Relaxed point defects in Sc4SiS2 (Cmcm)

Each is one defect in a periodic cell, named by the atoms that it adds and removes. Nearby atoms may have rearranged, and its site needn't be the most stable one. Unless it was free, the lattice is the bulk crystal's, which may come from another functional.

One Sc vacancy (S20Sc39Si10), relaxed in r2SCAN:
69
Lattice="-9.2873 -5.9782 0 18.5745 0 0 0 0 12.1548" pbc="T T T"
Sc 3.738 0 0
Sc 7.444 0 0
Sc 11.13 0 0
Sc 14.837 0 0
S 9.287 -1.657 0.748
S -1.857 -1.601 0.714
S 1.857 -1.601 0.714
S 5.589 -1.634 0.743
S 12.985 -1.634 0.743
Sc -3.708 -3.257 1.5
Sc 3.708 -3.257 1.5
Sc 7.44 -3.299 1.528
Sc 11.134 -3.299 1.528
Sc 0 -3.236 1.495
Si -5.573 -4.707 3.036
Si -1.852 -4.698 3.024
Si 1.852 -4.698 3.024
Si 5.573 -4.707 3.036
Sc 9.287 -0.668 3.049
Sc 1.808 -0.616 3.005
Sc 5.59 -0.645 3.038
Sc 12.984 -0.645 3.038
Sc 16.766 -0.616 3.005
Si 9.287 -4.626 3.276
Sc 0 -3.251 4.537
Sc -3.72 -3.27 4.563
Sc 3.72 -3.27 4.563
Sc 7.408 -3.244 4.624
Sc 11.166 -3.244 4.624
S -1.86 -1.62 5.304
S 1.86 -1.62 5.304
S 5.554 -1.616 5.348
S 13.02 -1.616 5.348
S 9.287 -1.616 5.376
Sc 0 0 6.077
Sc 3.706 0 6.077
Sc 7.423 0 6.077
Sc 11.152 0 6.077
Sc 14.869 0 6.077
S -3.733 -4.363 6.807
S 0 -4.362 6.779
S 3.733 -4.363 6.807
S 7.427 -4.359 6.851
S 11.147 -4.359 6.851
Sc -1.879 -2.734 7.53
Sc 1.879 -2.734 7.53
Sc 5.568 -2.708 7.592
Sc 9.287 -2.727 7.618
Sc 13.007 -2.708 7.592
Si 0 -1.352 8.879
Sc -3.697 -5.333 9.116
Sc 0 -5.31 9.105
Sc 3.697 -5.333 9.116
Si 3.714 -1.272 9.119
Si 7.436 -1.28 9.131
Si 11.139 -1.28 9.131
Si 14.86 -1.272 9.119
Sc -7.479 -5.362 9.15
Sc 7.479 -5.362 9.15
Sc -1.847 -2.68 10.627
Sc 1.847 -2.68 10.627
Sc 5.579 -2.721 10.655
Sc 9.287 -2.742 10.66
Sc 12.995 -2.721 10.655
S 7.43 -4.377 11.441
S 11.145 -4.377 11.441
S -3.698 -4.344 11.412
S 0 -4.322 11.407
S 3.698 -4.344 11.412

One S vacancy (S19Sc40Si10, net moment 0.7 μB), relaxed in r2SCAN:
69
Lattice="-9.2873 -5.9782 0 18.5745 0 0 0 0 12.1548" pbc="T T T"
Sc -1.821 -5.908 0.179
Sc 1.821 -5.908 0.179
Sc -5.582 -5.844 0.18
Sc 5.582 -5.844 0.18
Sc 9.287 -5.798 0.205
S -1.841 -1.552 0.719
S 1.841 -1.552 0.719
S 5.548 -1.56 0.705
S 13.026 -1.56 0.705
Sc -3.691 -3.194 1.475
Sc 0 -3.21 1.482
Sc 3.691 -3.194 1.475
Sc 7.39 -3.176 1.471
Sc 11.184 -3.176 1.471
Si -5.562 -4.661 2.893
Si -1.837 -4.691 2.93
Si 1.837 -4.691 2.93
Si 5.562 -4.661 2.893
Si 9.287 -4.579 2.858
Sc 9.287 -0.729 2.92
Sc 1.833 -0.589 3.042
Sc 5.581 -0.629 3.032
Sc 12.994 -0.629 3.032
Sc 16.742 -0.589 3.042
Sc -3.701 -3.312 4.547
Sc 3.701 -3.312 4.547
Sc 7.419 -3.304 4.538
Sc 11.156 -3.304 4.538
Sc 0 -3.302 4.55
S 5.565 -1.66 5.317
S 9.287 -1.656 5.293
S 13.009 -1.66 5.317
S -1.855 -1.65 5.317
S 1.855 -1.65 5.317
Sc 0 -0.141 6.335
Sc 3.711 -0.133 6.305
Sc 7.433 -0.135 6.29
Sc 11.142 -0.135 6.29
Sc 14.864 -0.133 6.305
S -3.71 -4.414 6.79
S 0 -4.419 6.798
S 3.71 -4.414 6.79
S 7.436 -4.404 6.791
S 11.139 -4.404 6.791
Sc -1.85 -2.77 7.56
Sc 1.85 -2.77 7.56
Sc 5.571 -2.78 7.56
Sc 9.287 -2.759 7.572
Sc 13.003 -2.78 7.56
Si 0 -1.289 9.009
Si 3.712 -1.33 9.007
Si 7.421 -1.317 9.006
Si 11.153 -1.317 9.006
Si 14.862 -1.33 9.007
Sc -3.731 -5.356 9.122
Sc 0 -5.375 9.136
Sc 3.731 -5.356 9.122
Sc -7.403 -5.349 9.126
Sc 7.403 -5.349 9.126
Sc -1.834 -2.679 10.644
Sc 1.834 -2.679 10.644
Sc 5.56 -2.69 10.638
Sc 13.014 -2.69 10.638
Sc 9.287 -2.566 10.755
S -3.682 -4.338 11.409
S 0 -4.348 11.414
S 3.682 -4.338 11.409
S 7.437 -4.297 11.391
S 11.137 -4.297 11.391
